Relaxed surfaces of KNa3Al4Te6 (C2/m)

Miller indices refer to the conventional cell with roughly a = 7.5 Å, b = 13.1 Å, c = 8.7 Å, beta = 106.7°. A slab's termination, or an adsorbate's site, needn't be the most stable one. Unless it was free, the lattice is the bulk crystal's, which may come from another functional.

A (131) slab (16 Al, 4 K, 12 Na and 24 Te atoms), relaxed in r2SCAN with the first 28 atoms held:
56
Lattice="11.142 0 0 5.1092 12.045 0 0 0 26.6901" pbc="T T F"
Al 12.274 5.425 11.07
Al 13.969 9.436 11.08
Te 11.74 8.014 11.489
Na 6.917 2.999 11.64
K 0.448 0.968 11.7
Te 3.867 2.034 11.702
Te 9.987 4.168 11.7
Na 8.574 6.99 11.7
Te 7.16 9.813 11.701
Te 13.28 11.947 11.698
Na 10.23 10.982 11.76
Te 5.407 5.967 11.912
Al 3.178 4.544 12.321
Al 4.873 8.555 12.331
Al 8.007 0.126 14.359
Al 9.702 4.137 14.369
Te 7.473 2.715 14.778
Na 7.76 9.745 14.93
Na 4.307 1.691 14.99
Te 2.894 4.514 14.99
Na 5.963 5.683 15.05
Te 9.013 6.648 14.988
K 12.432 7.714 14.99
Te 4.71 8.78 14.992
Te 10.829 10.914 14.99
Te 1.14 0.668 15.202
Al 11.749 3.256 15.62
Al 15.163 11.29 15.61
Te 10.993 1.233 8.066
Te 6.482 3.01 8.345
Te 8.252 7.289 8.292
Al 2.054 2.616 8.368
Te 12.467 5.126 8.391
K 4.928 6.163 8.372
Na 11.143 8.282 8.394
Te 14.336 9.462 8.392
Al 5.486 10.737 8.36
Na 7.755 0.254 8.497
Na 9.281 4.366 8.596
Te 9.779 11.226 8.587
Al 7.692 9.653 9.047
Al 4.364 1.775 9.06
Al 8.516 6.907 17.631
Al 10.298 11.073 17.643
Na 3.6 4.316 18.094
Te 8.211 9.501 18.103
Na 5.125 8.427 18.193
Na 1.737 0.399 18.296
K 7.953 2.519 18.319
Te 11.556 3.555 18.299
Te 6.398 5.671 18.345
Al 10.826 6.066 18.322
Al 12.503 9.989 18.33
Te 14.795 11.265 18.298
Te 4.628 1.393 18.398
Te 13.03 7.448 18.624

A (021) slab (16 Al, 4 K, 12 Na and 24 Te atoms), relaxed in r2SCAN with the first 18 atoms held:
56
Lattice="11.142 0 0 1.6849 15.0107 0 0 0 26.1189" pbc="T T F"
Te 9.716 0.013 11.656
Te 10.558 7.518 11.656
Al 6.224 6.908 12.05
Al 7.067 14.414 12.05
Na 1.643 1.09 12.115
Na 2.485 8.596 12.115
Te 4.693 1.931 12.594
Te 5.535 9.436 12.594
K 8.112 2.889 13.059
K 8.955 10.395 13.059
Te 11.532 3.848 13.525
Te 12.374 11.354 13.525
Na 3.44 4.689 14.004
Na 4.282 12.194 14.004
Al 10.843 6.376 14.069
Al 11.685 13.881 14.069
Te 6.509 5.766 14.462
Te 7.351 13.271 14.462
K 5.66 14.783 8.063
Te 7.387 0.613 8.241
Te 8.252 8.087 8.219
Na 10.306 1.688 9.03
Na 11.162 9.117 8.96
Te 2.13 2.478 9.119
Te 2.921 10.062 9.105
Al 6.589 2.874 9.306
Al 7.401 10.28 9.291
Te 9.531 11.74 9.649
Te 8.733 4.244 9.711
Al 4.274 3.318 10.307
Al 5.077 10.732 10.274
Al 8.247 6.752 10.512
Al 9.102 14.209 10.531
Na 0.907 4.931 10.555
Na 1.622 12.362 10.56
Te 3.986 5.836 11.035
Te 4.832 13.298 11.065
Te 1.939 7.448 15.084
Te 2.777 14.996 15.054
Na 4.303 0.922 15.559
Al 8.82 6.532 15.607
Na 5.018 8.353 15.564
Al 9.65 14.086 15.588
Al 0.848 2.552 15.845
Al 1.651 9.966 15.812
Te 8.334 9.04 16.407
Te 7.536 1.544 16.47
Al 9.666 3.004 16.828
Al 10.478 10.41 16.813
Te 3.004 3.222 17.014
Te 3.795 10.807 17
Na 6.761 11.596 17.089
Na 5.905 4.167 17.159
Te 8.815 5.197 17.9
Te 9.68 12.671 17.878
K 1.95 13.512 18.056

A (001) slab (16 Al, 4 K, 12 Na and 24 Te atoms), relaxed in r2SCAN:
56
Lattice="7.5569 0 0 0.0089 13.0838 0 0 0 33.4209" pbc="T T F"
Na 3.192 3.273 8.303
Na 7.28 10.473 8.382
Na 3.382 7.322 8.454
Te 5.937 7.994 9.738
Te 1.885 1.131 9.848
Te 1.63 5.39 9.847
Te 5.706 3.192 9.865
Te 2.122 9.632 9.885
Te 5.453 12.143 9.896
Al 0.568 3.158 10.946
Al 4.326 1.2 10.973
Al 0.716 7.635 10.974
Al 4.551 9.938 10.987
K 4.437 5.509 12.202
K 0.617 11.999 12.275
Al 4.366 1.131 13.521
Al 0.61 3.284 13.505
Al 0.634 7.632 13.533
Al 4.445 9.841 13.536
Te 6.815 1.252 14.626
Te 3.034 3.177 14.627
Te 7.072 5.468 14.608
Te 3.09 7.781 14.604
Te 6.875 9.674 14.644
Te 3.319 12.008 14.629
Na 1.804 1.069 16.696
Na 5.626 3.289 16.71
Na 1.94 5.516 16.698
Na 5.602 7.609 16.723
Na 1.916 9.836 16.711
Na 5.738 12.056 16.725
Te 4.222 1.118 18.792
Te 0.667 3.451 18.777
Te 4.452 5.344 18.817
Te 0.47 7.657 18.813
Te 4.507 9.948 18.794
Te 0.727 11.874 18.795
Al 3.097 3.284 19.885
Al 6.908 5.493 19.888
Al 6.932 9.841 19.916
Al 3.176 11.994 19.9
K 6.925 1.126 21.146
K 3.105 7.616 21.219
Al 2.991 3.187 22.434
Al 6.826 5.491 22.447
Al 3.216 11.925 22.448
Al 6.974 9.967 22.475
Te 2.089 0.982 23.525
Te 5.42 3.494 23.536
Te 5.912 7.735 23.574
Te 1.836 9.933 23.556
Te 5.657 11.994 23.573
Te 1.605 5.131 23.683
Na 0.262 2.652 25.039
Na 4.16 5.803 24.967
Na 4.35 9.852 25.118
